Relaxed crystal structures

La2Zn2O5 (Pnma), relaxed in HSE06:
{"group": "Pnma", "cell": {"a": 5.592, "b": 15.773, "c": 5.694}, "sites": [["La", "8d", 0.036, 0.1136, 0.4879], ["Zn", "4a", 0, 0, 0], ["Zn", "4c", 0.0469, 0.25, 0.949], ["O", "4c", 0.3993, 0.25, 0.8762], ["O", "8d", 0.0396, 0.6419, 0.9134], ["O", "8d", 0.2091, 0.5191, 0.2923]]}

LaMg2ZnP3 (P63/mmc), relaxed in HSE06:
{"group": "P6_3/mmc", "cell": {"a": 4.14, "c": 21.434}, "sites": [["La", "2a", 0, 0, 0], ["Mg", "4f", "1/3", "2/3", 0.6324], ["Zn", "2c", "1/3", "2/3", 0.25], ["P", "2d", "1/3", "2/3", 0.75], ["P", "4f", "1/3", "2/3", 0.0829]]}

BaLa2ZnS5 (I4/mcm), relaxed in HSE06:
{"group": "I4/mcm", "cell": {"a": 7.988, "c": 13.693}, "sites": [["Ba", "4a", 0, 0, 0.25], ["La", "8h", 0.163, 0.663, 0], ["Zn", "4b", 0, 0.5, 0.25], ["S", "4c", 0, 0, 0], ["S", "16l", 0.1493, 0.6493, 0.3644]]}

LaZn2PN4 (I-42m), relaxed in HSE06:
{"group": "I-42m", "cell": {"a": 5.227, "c": 6.973}, "sites": [["La", "2a", 0, 0, 0], ["Zn", "4d", 0, 0.5, 0.25], ["P", "2b", 0, 0, 0.5], ["N", "8i", 0.1851, 0.1851, 0.3662]]}
